Relaxed surfaces of Ti7W6O30 (P3)

Miller indices refer to the conventional cell with roughly a = 5.2 Å, c = 23.5 Å. A slab's termination, or an adsorbate's site, needn't be the most stable one. Unless it was free, the lattice is the bulk crystal's, which may come from another functional.

A (10-13) slab with N added as an adsorbate (NO60Ti14W12), relaxed in RPBE with the first 63 atoms held:
87
Lattice="5.2922 0 0 2.6461 27.1724 0 0 0 25.128" pbc="T T F"
O 2.449 7.81 5.472
O 4.817 19.772 6.812
W 2.781 7.475 7.125
O 2.893 5.676 7.38
O 4.215 8.511 7.695
O 4.214 2.965 7.843
O 3.105 0.31 8.024
O 7.635 24.297 8.059
O 1.491 8.237 8.187
O 6.295 21.569 8.427
Ti 2.76 3.947 8.479
O 6.412 16.209 8.513
O 6.82 18.777 8.503
W 5.228 19.857 8.478
Ti 2.543 22.655 8.647
O 1.45 13.587 8.893
O 1.748 2.184 9.147
W 2.565 17.233 9.07
O 4.142 18.373 9.125
O 3.849 21.182 9.058
O 1.1 4.7 9.275
W 5.292 8.807 9.334
Ti 5.292 14.769 9.289
Ti 5.292 2.838 9.374
O 4.193 12.934 9.409
O 3.565 15.483 9.54
O 3.768 26.531 9.508
O 4.086 23.657 9.617
W 2.646 0.359 9.691
O 3.853 4.402 9.783
Ti 2.646 25.013 9.985
O 5.031 7.041 10.073
Ti 5.292 22.375 10.208
O 6.899 23.306 10.215
O 6.356 26.128 10.196
O 4.301 1.52 10.278
Ti 2.646 13.433 10.276
O 3.835 9.539 10.387
O 5.677 20.254 10.639
O 1.195 9.309 10.779
O 2.277 17.386 10.808
W 5.292 5.402 10.878
O 6.031 14.616 11.017
O 2.302 11.88 11.205
O 0.34 3.438 11.426
O 1.889 0.733 11.62
W 2.646 9.895 11.743
O 1.45 5.999 11.849
O 3.106 25.145 11.872
O 4.892 22.249 12.017
O 4.103 5.77 12.24
Ti 5.292 1.873 12.35
O 3.635 13.811 12.389
O 3.704 19.2 12.435
O 4.166 16.377 12.527
Ti 5.292 20.217 12.485
O 2.909 8.267 12.555
W 2.646 17.5 12.662
O 4.09 10.916 12.847
W 5.292 14.895 12.905
O 6.495 18.863 13.011
O 6.788 16.054 13.078
O 7.04 27.037 13.1
O 3.71 2.275 13.127
Ti 2.52 0.882 13.297
Ti 2.669 12.49 13.341
O 1.558 10.808 13.41
W 2.599 6.164 13.463
W 2.698 25.487 13.556
O 6.701 21.252 13.734
O 1.078 1.862 13.816
O 6.163 13.369 13.765
Ti 5.256 22.823 13.807
Ti 2.747 19.949 14.007
O 6.601 24.314 14.052
N 2.279 4.67 14.196
Ti 5.158 11.278 14.208
O 4.232 21.001 14.239
O 3.901 23.809 14.194
O 4.101 26.4 14.27
O 1.155 7.272 14.396
O 2.969 18.116 14.519
O 3.744 12.463 14.799
O 3.717 6.969 14.987
O 5.01 9.769 15.329
W 5.176 7.904 15.489
O 5.556 7.54 17.127

A (10-13) slab with N added as an adsorbate (NO60Ti14W12), relaxed in RPBE with the first 61 atoms held:
87
Lattice="5.2922 0 0 2.6461 27.1724 0 0 0 25.128" pbc="T T F"
O 5.51 7.479 5.479
W 5.142 7.819 7.125
O 5.01 9.651 7.364
O 3.711 6.785 7.672
O 3.7 12.407 7.876
O 2.957 18.184 8.08
O 1.143 7.131 8.204
Ti 5.174 11.277 8.45
O 4.261 20.992 8.385
O 3.701 23.768 8.409
O 4.125 26.289 8.403
Ti 2.739 19.951 8.653
O 1.209 1.693 8.845
O 6.144 13.255 8.926
Ti 5.19 22.775 8.89
O 6.732 21.338 9.058
W 2.704 25.338 9.094
O 6.414 24.212 9.167
Ti 2.646 0.518 9.301
W 2.646 6.488 9.341
O 1.547 10.614 9.266
O 3.746 2.381 9.4
Ti 2.646 12.45 9.386
O 7.04 27.037 9.528
O 6.788 16.054 9.55
O 6.495 18.863 9.617
W 5.292 14.895 9.723
O 4.09 10.916 9.781
W 2.646 17.5 9.966
O 2.909 8.267 10.073
O 4.166 16.377 10.101
Ti 5.292 20.217 10.143
O 3.635 13.811 10.239
O 3.704 19.2 10.193
Ti 5.292 1.873 10.278
O 4.103 5.77 10.388
O 4.892 22.249 10.61
O 1.45 5.999 10.779
O 3.106 25.145 10.756
W 2.646 9.895 10.885
O 1.889 0.733 11.008
O 0.34 3.438 11.202
O 2.302 11.88 11.423
O 6.031 14.616 11.611
W 5.292 5.402 11.75
O 1.195 9.309 11.849
O 2.277 17.386 11.82
O 5.677 20.254 11.989
O 3.835 9.539 12.241
O 4.301 1.52 12.35
Ti 2.646 13.433 12.352
Ti 5.292 22.375 12.42
O 6.899 23.306 12.413
O 6.356 26.128 12.432
O 5.031 7.041 12.555
Ti 2.646 25.013 12.643
O 3.853 4.402 12.845
W 2.646 0.359 12.937
O 4.086 23.657 13.011
O 3.565 15.483 13.088
O 3.768 26.531 13.12
O 4.232 13.035 13.119
Ti 5.225 2.848 13.278
O 1.027 4.689 13.315
Ti 5.355 14.465 13.332
W 5.325 9.096 13.504
O 1.725 2.264 13.551
W 2.56 17.076 13.57
O 3.907 21.192 13.671
O 1.554 13.482 13.784
O 3.963 18.242 14.028
Ti 2.551 22.65 13.99
Ti 2.724 3.945 14.149
O 6.664 18.683 14.105
N 5.64 10.616 14.195
O 6.441 16.101 14.191
O 6.347 21.528 14.207
W 5.237 19.837 14.294
O 1.489 8.043 14.387
O 3.092 0.319 14.604
O 7.627 24.299 14.563
O 4.166 2.947 14.793
O 4.212 8.304 14.983
O 2.828 5.525 15.319
W 2.738 7.354 15.491
O 5.029 19.907 15.989
O 2.352 7.717 17.126

A (10-13) slab with C added as an adsorbate (CO60Ti14W12), relaxed in RPBE with the first 63 atoms held:
87
Lattice="5.2922 0 0 2.6461 27.1724 0 0 0 25.128" pbc="T T F"
O 2.449 7.81 5.472
O 4.817 19.772 6.812
W 2.781 7.475 7.125
O 2.893 5.676 7.38
O 4.215 8.511 7.695
O 4.214 2.965 7.843
O 3.105 0.31 8.024
O 7.635 24.297 8.059
O 1.491 8.237 8.187
O 6.295 21.569 8.427
Ti 2.76 3.947 8.479
O 6.412 16.209 8.513
O 6.82 18.777 8.503
W 5.228 19.857 8.478
Ti 2.543 22.655 8.647
O 1.45 13.587 8.893
O 1.748 2.184 9.147
W 2.565 17.233 9.07
O 4.142 18.373 9.125
O 3.849 21.182 9.058
O 1.1 4.7 9.275
W 5.292 8.807 9.334
Ti 5.292 14.769 9.289
Ti 5.292 2.838 9.374
O 4.193 12.934 9.409
O 3.565 15.483 9.54
O 3.768 26.531 9.508
O 4.086 23.657 9.617
W 2.646 0.359 9.691
O 3.853 4.402 9.783
Ti 2.646 25.013 9.985
O 5.031 7.041 10.073
Ti 5.292 22.375 10.208
O 6.899 23.306 10.215
O 6.356 26.128 10.196
O 4.301 1.52 10.278
Ti 2.646 13.433 10.276
O 3.835 9.539 10.387
O 5.677 20.254 10.639
O 1.195 9.309 10.779
O 2.277 17.386 10.808
W 5.292 5.402 10.878
O 6.031 14.616 11.017
O 2.302 11.88 11.205
O 0.34 3.438 11.426
O 1.889 0.733 11.62
W 2.646 9.895 11.743
O 1.45 5.999 11.849
O 3.106 25.145 11.872
O 4.892 22.249 12.017
O 4.103 5.77 12.24
Ti 5.292 1.873 12.35
O 3.635 13.811 12.389
O 3.704 19.2 12.435
O 4.166 16.377 12.527
Ti 5.292 20.217 12.485
O 2.909 8.267 12.555
W 2.646 17.5 12.662
O 4.09 10.916 12.847
W 5.292 14.895 12.905
O 6.495 18.863 13.011
O 6.788 16.054 13.078
O 7.04 27.037 13.1
O 3.718 2.292 13.156
Ti 2.523 0.88 13.294
W 2.672 6.546 13.309
Ti 2.674 12.474 13.333
O 1.567 10.777 13.413
W 2.711 25.486 13.558
O 6.697 21.258 13.734
O 1.106 1.92 13.805
O 6.162 13.367 13.755
Ti 5.254 22.811 13.805
Ti 2.746 19.947 14.005
O 6.62 24.321 14.056
Ti 5.16 11.276 14.228
O 4.229 21.017 14.24
O 3.919 23.836 14.192
O 4.111 26.433 14.26
O 1.292 7.21 14.416
O 2.969 18.13 14.527
O 3.737 12.464 14.797
O 3.391 5.647 14.972
C 3.996 6.796 15.006
O 5.037 9.833 15.385
W 5.378 7.973 15.665
O 5.81 7.505 17.259

A (10-13) slab with C added as an adsorbate (CO60Ti14W12), relaxed in RPBE with the first 61 atoms held:
87
Lattice="5.2922 0 0 2.6461 27.1724 0 0 0 25.128" pbc="T T F"
O 5.51 7.479 5.479
W 5.142 7.819 7.125
O 5.01 9.651 7.364
O 3.711 6.785 7.672
O 3.7 12.407 7.876
O 2.957 18.184 8.08
O 1.143 7.131 8.204
Ti 5.174 11.277 8.45
O 4.261 20.992 8.385
O 3.701 23.768 8.409
O 4.125 26.289 8.403
Ti 2.739 19.951 8.653
O 1.209 1.693 8.845
O 6.144 13.255 8.926
Ti 5.19 22.775 8.89
O 6.732 21.338 9.058
W 2.704 25.338 9.094
O 6.414 24.212 9.167
Ti 2.646 0.518 9.301
W 2.646 6.488 9.341
O 1.547 10.614 9.266
O 3.746 2.381 9.4
Ti 2.646 12.45 9.386
O 7.04 27.037 9.528
O 6.788 16.054 9.55
O 6.495 18.863 9.617
W 5.292 14.895 9.723
O 4.09 10.916 9.781
W 2.646 17.5 9.966
O 2.909 8.267 10.073
O 4.166 16.377 10.101
Ti 5.292 20.217 10.143
O 3.635 13.811 10.239
O 3.704 19.2 10.193
Ti 5.292 1.873 10.278
O 4.103 5.77 10.388
O 4.892 22.249 10.61
O 1.45 5.999 10.779
O 3.106 25.145 10.756
W 2.646 9.895 10.885
O 1.889 0.733 11.008
O 0.34 3.438 11.202
O 2.302 11.88 11.423
O 6.031 14.616 11.611
W 5.292 5.402 11.75
O 1.195 9.309 11.849
O 2.277 17.386 11.82
O 5.677 20.254 11.989
O 3.835 9.539 12.241
O 4.301 1.52 12.35
Ti 2.646 13.433 12.352
Ti 5.292 22.375 12.42
O 6.899 23.306 12.413
O 6.356 26.128 12.432
O 5.031 7.041 12.555
Ti 2.646 25.013 12.643
O 3.853 4.402 12.845
W 2.646 0.359 12.937
O 4.086 23.657 13.011
O 3.565 15.483 13.088
O 3.768 26.531 13.12
O 4.224 13.015 13.149
Ti 5.214 2.856 13.267
O 1.024 4.743 13.309
W 5.246 8.744 13.325
Ti 5.347 14.471 13.322
O 1.716 2.29 13.558
W 2.547 17.081 13.57
O 3.904 21.195 13.67
O 1.53 13.429 13.774
O 3.961 18.249 14.013
Ti 2.548 22.649 13.988
O 6.658 18.674 14.111
Ti 2.723 3.936 14.169
O 6.432 16.079 14.176
O 6.346 21.528 14.205
W 5.228 19.832 14.287
O 1.309 8.101 14.47
O 3.085 0.338 14.606
O 7.625 24.306 14.554
O 4.174 2.954 14.794
C 3.908 8.404 14.951
O 4.434 9.592 14.979
O 2.715 5.422 15.421
W 2.484 7.247 15.689
O 5.016 19.908 15.982
O 2.093 7.741 17.285

A (10-13) slab with C added as an adsorbate (CO60Ti14W12), relaxed in RPBE with the first 63 atoms held:
87
Lattice="5.2922 0 0 2.6461 27.1724 0 0 0 25.128" pbc="T T F"
O 2.449 7.81 5.472
O 4.817 19.772 6.812
W 2.781 7.475 7.125
O 2.893 5.676 7.38
O 4.215 8.511 7.695
O 4.214 2.965 7.843
O 3.105 0.31 8.024
O 7.635 24.297 8.059
O 1.491 8.237 8.187
O 6.295 21.569 8.427
Ti 2.76 3.947 8.479
O 6.412 16.209 8.513
O 6.82 18.777 8.503
W 5.228 19.857 8.478
Ti 2.543 22.655 8.647
O 1.45 13.587 8.893
O 1.748 2.184 9.147
W 2.565 17.233 9.07
O 4.142 18.373 9.125
O 3.849 21.182 9.058
O 1.1 4.7 9.275
W 5.292 8.807 9.334
Ti 5.292 14.769 9.289
Ti 5.292 2.838 9.374
O 4.193 12.934 9.409
O 3.565 15.483 9.54
O 3.768 26.531 9.508
O 4.086 23.657 9.617
W 2.646 0.359 9.691
O 3.853 4.402 9.783
Ti 2.646 25.013 9.985
O 5.031 7.041 10.073
Ti 5.292 22.375 10.208
O 6.899 23.306 10.215
O 6.356 26.128 10.196
O 4.301 1.52 10.278
Ti 2.646 13.433 10.276
O 3.835 9.539 10.387
O 5.677 20.254 10.639
O 1.195 9.309 10.779
O 2.277 17.386 10.808
W 5.292 5.402 10.878
O 6.031 14.616 11.017
O 2.302 11.88 11.205
O 0.34 3.438 11.426
O 1.889 0.733 11.62
W 2.646 9.895 11.743
O 1.45 5.999 11.849
O 3.106 25.145 11.872
O 4.892 22.249 12.017
O 4.103 5.77 12.24
Ti 5.292 1.873 12.35
O 3.635 13.811 12.389
O 3.704 19.2 12.435
O 4.166 16.377 12.527
Ti 5.292 20.217 12.485
O 2.909 8.267 12.555
W 2.646 17.5 12.662
O 4.09 10.916 12.847
W 5.292 14.895 12.905
O 6.495 18.863 13.011
O 6.788 16.054 13.078
O 7.04 27.037 13.1
Ti 2.832 0.712 13.217
O 3.835 2.311 13.349
W 2.651 6.461 13.306
Ti 2.665 12.484 13.323
O 1.565 10.772 13.404
W 3.163 25.516 13.654
O 6.151 13.317 13.75
O 6.662 21.372 13.844
Ti 5.197 22.513 13.857
Ti 2.699 19.8 14.03
O 4.479 24.254 14.09
C 2.108 4.7 14.202
Ti 5.174 11.33 14.184
O 4.124 21.115 14.307
O 4.138 27.044 14.287
O 1.168 7.379 14.375
O 7.194 24.804 14.613
O 1.64 3.776 14.736
O 2.972 18.179 14.693
O 3.73 12.476 14.789
O 3.753 7.008 14.94
O 5.032 9.831 15.362
W 5.193 7.976 15.498
O 5.586 7.554 17.123

A (10-13) slab with S added as an adsorbate (O60STi14W12), relaxed in RPBE with the first 63 atoms held:
87
Lattice="5.2922 0 0 2.6461 27.1724 0 0 0 25.128" pbc="T T F"
O 2.449 7.81 5.472
O 4.817 19.772 6.812
W 2.781 7.475 7.125
O 2.893 5.676 7.38
O 4.215 8.511 7.695
O 4.214 2.965 7.843
O 3.105 0.31 8.024
O 7.635 24.297 8.059
O 1.491 8.237 8.187
O 6.295 21.569 8.427
Ti 2.76 3.947 8.479
O 6.412 16.209 8.513
O 6.82 18.777 8.503
W 5.228 19.857 8.478
Ti 2.543 22.655 8.647
O 1.45 13.587 8.893
O 1.748 2.184 9.147
W 2.565 17.233 9.07
O 4.142 18.373 9.125
O 3.849 21.182 9.058
O 1.1 4.7 9.275
W 5.292 8.807 9.334
Ti 5.292 14.769 9.289
Ti 5.292 2.838 9.374
O 4.193 12.934 9.409
O 3.565 15.483 9.54
O 3.768 26.531 9.508
O 4.086 23.657 9.617
W 2.646 0.359 9.691
O 3.853 4.402 9.783
Ti 2.646 25.013 9.985
O 5.031 7.041 10.073
Ti 5.292 22.375 10.208
O 6.899 23.306 10.215
O 6.356 26.128 10.196
O 4.301 1.52 10.278
Ti 2.646 13.433 10.276
O 3.835 9.539 10.387
O 5.677 20.254 10.639
O 1.195 9.309 10.779
O 2.277 17.386 10.808
W 5.292 5.402 10.878
O 6.031 14.616 11.017
O 2.302 11.88 11.205
O 0.34 3.438 11.426
O 1.889 0.733 11.62
W 2.646 9.895 11.743
O 1.45 5.999 11.849
O 3.106 25.145 11.872
O 4.892 22.249 12.017
O 4.103 5.77 12.24
Ti 5.292 1.873 12.35
O 3.635 13.811 12.389
O 3.704 19.2 12.435
O 4.166 16.377 12.527
Ti 5.292 20.217 12.485
O 2.909 8.267 12.555
W 2.646 17.5 12.662
O 4.09 10.916 12.847
W 5.292 14.895 12.905
O 6.495 18.863 13.011
O 6.788 16.054 13.078
O 7.04 27.037 13.1
O 3.72 2.296 13.167
W 2.68 6.572 13.207
Ti 2.522 0.881 13.293
Ti 2.712 12.428 13.275
O 1.631 10.603 13.381
O 6.203 13.051 13.499
W 2.71 25.488 13.555
O 6.697 21.257 13.736
O 1.109 1.922 13.809
Ti 5.257 22.821 13.8
Ti 2.741 19.955 13.999
O 6.615 24.32 14.048
Ti 5.227 11.319 14.141
O 4.223 21.009 14.236
O 3.915 23.833 14.193
O 4.113 26.431 14.257
O 1.184 7.125 14.397
O 2.962 18.098 14.483
O 3.78 12.333 14.801
O 3.74 6.835 14.885
S 4.914 15.129 15.058
O 5.082 9.639 15.257
W 5.185 7.828 15.478
O 5.517 7.449 17.124

A (10-13) slab with S added as an adsorbate (O60STi14W12), relaxed in RPBE with the first 63 atoms held:
87
Lattice="5.2922 0 0 2.6461 27.1724 0 0 0 25.128" pbc="T T F"
O 2.449 7.81 5.472
O 4.817 19.772 6.812
W 2.781 7.475 7.125
O 2.893 5.676 7.38
O 4.215 8.511 7.695
O 4.214 2.965 7.843
O 3.105 0.31 8.024
O 7.635 24.297 8.059
O 1.491 8.237 8.187
O 6.295 21.569 8.427
Ti 2.76 3.947 8.479
O 6.412 16.209 8.513
O 6.82 18.777 8.503
W 5.228 19.857 8.478
Ti 2.543 22.655 8.647
O 1.45 13.587 8.893
O 1.748 2.184 9.147
W 2.565 17.233 9.07
O 4.142 18.373 9.125
O 3.849 21.182 9.058
O 1.1 4.7 9.275
W 5.292 8.807 9.334
Ti 5.292 14.769 9.289
Ti 5.292 2.838 9.374
O 4.193 12.934 9.409
O 3.565 15.483 9.54
O 3.768 26.531 9.508
O 4.086 23.657 9.617
W 2.646 0.359 9.691
O 3.853 4.402 9.783
Ti 2.646 25.013 9.985
O 5.031 7.041 10.073
Ti 5.292 22.375 10.208
O 6.899 23.306 10.215
O 6.356 26.128 10.196
O 4.301 1.52 10.278
Ti 2.646 13.433 10.276
O 3.835 9.539 10.387
O 5.677 20.254 10.639
O 1.195 9.309 10.779
O 2.277 17.386 10.808
W 5.292 5.402 10.878
O 6.031 14.616 11.017
O 2.302 11.88 11.205
O 0.34 3.438 11.426
O 1.889 0.733 11.62
W 2.646 9.895 11.743
O 1.45 5.999 11.849
O 3.106 25.145 11.872
O 4.892 22.249 12.017
O 4.103 5.77 12.24
Ti 5.292 1.873 12.35
O 3.635 13.811 12.389
O 3.704 19.2 12.435
O 4.166 16.377 12.527
Ti 5.292 20.217 12.485
O 2.909 8.267 12.555
W 2.646 17.5 12.662
O 4.09 10.916 12.847
W 5.292 14.895 12.905
O 6.495 18.863 13.011
O 6.788 16.054 13.078
O 7.04 27.037 13.1
O 3.711 2.271 13.144
Ti 2.523 0.857 13.291
Ti 2.666 12.482 13.323
W 2.632 6.345 13.358
O 1.563 10.786 13.391
W 2.703 25.481 13.558
O 6.697 21.256 13.733
O 1.091 1.869 13.813
O 6.15 13.329 13.76
Ti 5.249 22.808 13.807
Ti 2.745 19.946 14.005
O 6.609 24.32 14.058
Ti 5.176 11.353 14.185
O 4.23 21.012 14.241
O 3.906 23.821 14.19
O 1.195 7.464 14.299
O 4.106 26.411 14.268
O 2.968 18.129 14.527
S 2.23 4.608 14.556
O 3.785 7.16 14.84
O 3.728 12.489 14.787
W 5.237 8.042 15.448
O 5.082 9.909 15.405
O 5.597 7.536 17.053

A (10-13) slab with OH added as an adsorbate (HO61Ti14W12), relaxed in RPBE with the first 63 atoms held:
88
Lattice="5.2922 0 0 2.6461 27.1724 0 0 0 25.128" pbc="T T F"
O 2.449 7.81 5.472
O 4.817 19.772 6.812
W 2.781 7.475 7.125
O 2.893 5.676 7.38
O 4.215 8.511 7.695
O 4.214 2.965 7.843
O 3.105 0.31 8.024
O 7.635 24.297 8.059
O 1.491 8.237 8.187
O 6.295 21.569 8.427
Ti 2.76 3.947 8.479
O 6.412 16.209 8.513
O 6.82 18.777 8.503
W 5.228 19.857 8.478
Ti 2.543 22.655 8.647
O 1.45 13.587 8.893
O 1.748 2.184 9.147
W 2.565 17.233 9.07
O 4.142 18.373 9.125
O 3.849 21.182 9.058
O 1.1 4.7 9.275
W 5.292 8.807 9.334
Ti 5.292 14.769 9.289
Ti 5.292 2.838 9.374
O 4.193 12.934 9.409
O 3.565 15.483 9.54
O 3.768 26.531 9.508
O 4.086 23.657 9.617
W 2.646 0.359 9.691
O 3.853 4.402 9.783
Ti 2.646 25.013 9.985
O 5.031 7.041 10.073
Ti 5.292 22.375 10.208
O 6.899 23.306 10.215
O 6.356 26.128 10.196
O 4.301 1.52 10.278
Ti 2.646 13.433 10.276
O 3.835 9.539 10.387
O 5.677 20.254 10.639
O 1.195 9.309 10.779
O 2.277 17.386 10.808
W 5.292 5.402 10.878
O 6.031 14.616 11.017
O 2.302 11.88 11.205
O 0.34 3.438 11.426
O 1.889 0.733 11.62
W 2.646 9.895 11.743
O 1.45 5.999 11.849
O 3.106 25.145 11.872
O 4.892 22.249 12.017
O 4.103 5.77 12.24
Ti 5.292 1.873 12.35
O 3.635 13.811 12.389
O 3.704 19.2 12.435
O 4.166 16.377 12.527
Ti 5.292 20.217 12.485
O 2.909 8.267 12.555
W 2.646 17.5 12.662
O 4.09 10.916 12.847
W 5.292 14.895 12.905
O 6.495 18.863 13.011
O 6.788 16.054 13.078
O 7.04 27.037 13.1
O 3.721 2.295 13.168
W 2.678 6.57 13.205
Ti 2.522 0.879 13.293
Ti 2.7 12.447 13.287
O 1.616 10.667 13.412
O 6.214 13.157 13.572
W 2.71 25.487 13.556
O 6.701 21.26 13.734
O 1.11 1.923 13.808
Ti 5.251 22.814 13.804
Ti 2.739 19.955 13.991
Ti 5.221 11.29 14.147
O 6.618 24.323 14.054
O 4.227 21.012 14.238
O 3.916 23.835 14.194
O 4.112 26.433 14.259
O 1.173 7.173 14.384
O 2.959 18.096 14.485
O 4.749 15.032 14.717
O 3.8 12.41 14.799
O 3.734 6.836 14.895
H 4.555 14.198 15.196
O 5.049 9.665 15.263
W 5.174 7.838 15.475
O 5.528 7.458 17.117

A (10-13) slab with OH added as an adsorbate (HO61Ti14W12), relaxed in RPBE with the first 63 atoms held:
88
Lattice="5.2922 0 0 2.6461 27.1724 0 0 0 25.128" pbc="T T F"
O 2.449 7.81 5.472
O 4.817 19.772 6.812
W 2.781 7.475 7.125
O 2.893 5.676 7.38
O 4.215 8.511 7.695
O 4.214 2.965 7.843
O 3.105 0.31 8.024
O 7.635 24.297 8.059
O 1.491 8.237 8.187
O 6.295 21.569 8.427
Ti 2.76 3.947 8.479
O 6.412 16.209 8.513
O 6.82 18.777 8.503
W 5.228 19.857 8.478
Ti 2.543 22.655 8.647
O 1.45 13.587 8.893
O 1.748 2.184 9.147
W 2.565 17.233 9.07
O 4.142 18.373 9.125
O 3.849 21.182 9.058
O 1.1 4.7 9.275
W 5.292 8.807 9.334
Ti 5.292 14.769 9.289
Ti 5.292 2.838 9.374
O 4.193 12.934 9.409
O 3.565 15.483 9.54
O 3.768 26.531 9.508
O 4.086 23.657 9.617
W 2.646 0.359 9.691
O 3.853 4.402 9.783
Ti 2.646 25.013 9.985
O 5.031 7.041 10.073
Ti 5.292 22.375 10.208
O 6.899 23.306 10.215
O 6.356 26.128 10.196
O 4.301 1.52 10.278
Ti 2.646 13.433 10.276
O 3.835 9.539 10.387
O 5.677 20.254 10.639
O 1.195 9.309 10.779
O 2.277 17.386 10.808
W 5.292 5.402 10.878
O 6.031 14.616 11.017
O 2.302 11.88 11.205
O 0.34 3.438 11.426
O 1.889 0.733 11.62
W 2.646 9.895 11.743
O 1.45 5.999 11.849
O 3.106 25.145 11.872
O 4.892 22.249 12.017
O 4.103 5.77 12.24
Ti 5.292 1.873 12.35
O 3.635 13.811 12.389
O 3.704 19.2 12.435
O 4.166 16.377 12.527
Ti 5.292 20.217 12.485
O 2.909 8.267 12.555
W 2.646 17.5 12.662
O 4.09 10.916 12.847
W 5.292 14.895 12.905
O 6.495 18.863 13.011
O 6.788 16.054 13.078
O 7.04 27.037 13.1
O 3.71 2.3 13.182
Ti 2.518 0.849 13.295
W 2.66 6.432 13.287
Ti 2.67 12.477 13.321
O 1.569 10.769 13.406
W 2.714 25.479 13.559
O 6.693 21.262 13.733
O 1.108 1.903 13.803
O 6.151 13.321 13.751
Ti 5.244 22.793 13.808
H 2.776 3.919 13.889
Ti 2.744 19.943 14.005
O 6.626 24.326 14.061
O 2.409 4.785 14.178
Ti 5.18 11.326 14.186
O 4.227 21.027 14.243
O 3.922 23.845 14.189
O 4.123 26.437 14.254
O 1.19 7.31 14.363
O 2.966 18.146 14.538
O 3.733 12.465 14.791
O 3.765 7.071 14.869
O 5.087 9.817 15.358
W 5.223 7.961 15.479
O 5.548 7.51 17.108

A (10-13) slab with O added as an adsorbate (O61Ti14W12), relaxed in RPBE with the first 63 atoms held:
87
Lattice="5.2922 0 0 2.6461 27.1724 0 0 0 25.128" pbc="T T F"
O 2.449 7.81 5.472
O 4.817 19.772 6.812
W 2.781 7.475 7.125
O 2.893 5.676 7.38
O 4.215 8.511 7.695
O 4.214 2.965 7.843
O 3.105 0.31 8.024
O 7.635 24.297 8.059
O 1.491 8.237 8.187
O 6.295 21.569 8.427
Ti 2.76 3.947 8.479
O 6.412 16.209 8.513
O 6.82 18.777 8.503
W 5.228 19.857 8.478
Ti 2.543 22.655 8.647
O 1.45 13.587 8.893
O 1.748 2.184 9.147
W 2.565 17.233 9.07
O 4.142 18.373 9.125
O 3.849 21.182 9.058
O 1.1 4.7 9.275
W 5.292 8.807 9.334
Ti 5.292 14.769 9.289
Ti 5.292 2.838 9.374
O 4.193 12.934 9.409
O 3.565 15.483 9.54
O 3.768 26.531 9.508
O 4.086 23.657 9.617
W 2.646 0.359 9.691
O 3.853 4.402 9.783
Ti 2.646 25.013 9.985
O 5.031 7.041 10.073
Ti 5.292 22.375 10.208
O 6.899 23.306 10.215
O 6.356 26.128 10.196
O 4.301 1.52 10.278
Ti 2.646 13.433 10.276
O 3.835 9.539 10.387
O 5.677 20.254 10.639
O 1.195 9.309 10.779
O 2.277 17.386 10.808
W 5.292 5.402 10.878
O 6.031 14.616 11.017
O 2.302 11.88 11.205
O 0.34 3.438 11.426
O 1.889 0.733 11.62
W 2.646 9.895 11.743
O 1.45 5.999 11.849
O 3.106 25.145 11.872
O 4.892 22.249 12.017
O 4.103 5.77 12.24
Ti 5.292 1.873 12.35
O 3.635 13.811 12.389
O 3.704 19.2 12.435
O 4.166 16.377 12.527
Ti 5.292 20.217 12.485
O 2.909 8.267 12.555
W 2.646 17.5 12.662
O 4.09 10.916 12.847
W 5.292 14.895 12.905
O 6.495 18.863 13.011
O 6.788 16.054 13.078
O 7.04 27.037 13.1
O 3.72 2.296 13.167
W 2.68 6.573 13.207
Ti 2.523 0.882 13.293
Ti 2.721 12.431 13.282
O 1.634 10.598 13.377
O 6.217 13.045 13.507
W 2.71 25.489 13.555
O 6.699 21.259 13.732
O 1.109 1.921 13.809
Ti 5.257 22.822 13.801
Ti 2.741 19.958 13.996
O 6.615 24.321 14.049
Ti 5.23 11.329 14.141
O 4.225 21.009 14.236
O 3.915 23.832 14.193
O 4.112 26.431 14.258
O 1.187 7.121 14.398
O 2.959 18.098 14.475
O 4.963 15.006 14.6
O 3.792 12.345 14.8
O 3.742 6.837 14.882
O 5.086 9.64 15.256
W 5.187 7.83 15.476
O 5.517 7.451 17.122

A (10-13) slab with O added as an adsorbate (O61Ti14W12), relaxed in RPBE with the first 63 atoms held:
87
Lattice="5.2922 0 0 2.6461 27.1724 0 0 0 25.128" pbc="T T F"
O 2.449 7.81 5.472
O 4.817 19.772 6.812
W 2.781 7.475 7.125
O 2.893 5.676 7.38
O 4.215 8.511 7.695
O 4.214 2.965 7.843
O 3.105 0.31 8.024
O 7.635 24.297 8.059
O 1.491 8.237 8.187
O 6.295 21.569 8.427
Ti 2.76 3.947 8.479
O 6.412 16.209 8.513
O 6.82 18.777 8.503
W 5.228 19.857 8.478
Ti 2.543 22.655 8.647
O 1.45 13.587 8.893
O 1.748 2.184 9.147
W 2.565 17.233 9.07
O 4.142 18.373 9.125
O 3.849 21.182 9.058
O 1.1 4.7 9.275
W 5.292 8.807 9.334
Ti 5.292 14.769 9.289
Ti 5.292 2.838 9.374
O 4.193 12.934 9.409
O 3.565 15.483 9.54
O 3.768 26.531 9.508
O 4.086 23.657 9.617
W 2.646 0.359 9.691
O 3.853 4.402 9.783
Ti 2.646 25.013 9.985
O 5.031 7.041 10.073
Ti 5.292 22.375 10.208
O 6.899 23.306 10.215
O 6.356 26.128 10.196
O 4.301 1.52 10.278
Ti 2.646 13.433 10.276
O 3.835 9.539 10.387
O 5.677 20.254 10.639
O 1.195 9.309 10.779
O 2.277 17.386 10.808
W 5.292 5.402 10.878
O 6.031 14.616 11.017
O 2.302 11.88 11.205
O 0.34 3.438 11.426
O 1.889 0.733 11.62
W 2.646 9.895 11.743
O 1.45 5.999 11.849
O 3.106 25.145 11.872
O 4.892 22.249 12.017
O 4.103 5.77 12.24
Ti 5.292 1.873 12.35
O 3.635 13.811 12.389
O 3.704 19.2 12.435
O 4.166 16.377 12.527
Ti 5.292 20.217 12.485
O 2.909 8.267 12.555
W 2.646 17.5 12.662
O 4.09 10.916 12.847
W 5.292 14.895 12.905
O 6.495 18.863 13.011
O 6.788 16.054 13.078
O 7.04 27.037 13.1
O 3.715 2.284 13.14
Ti 2.522 0.883 13.295
Ti 2.665 12.486 13.328
W 2.631 6.292 13.372
O 1.562 10.788 13.4
W 2.705 25.487 13.557
O 6.698 21.256 13.733
O 1.091 1.888 13.811
O 6.152 13.333 13.76
Ti 5.255 22.816 13.806
Ti 2.747 19.948 14.006
O 6.611 24.319 14.057
O 2.262 4.847 14.213
Ti 5.171 11.327 14.19
O 4.231 21.01 14.24
O 3.91 23.823 14.192
O 1.201 7.392 14.329
O 4.104 26.416 14.267
O 2.969 18.125 14.524
O 3.733 12.476 14.792
O 3.785 7.031 14.869
O 5.044 9.833 15.364
W 5.22 7.976 15.455
O 5.58 7.519 17.073
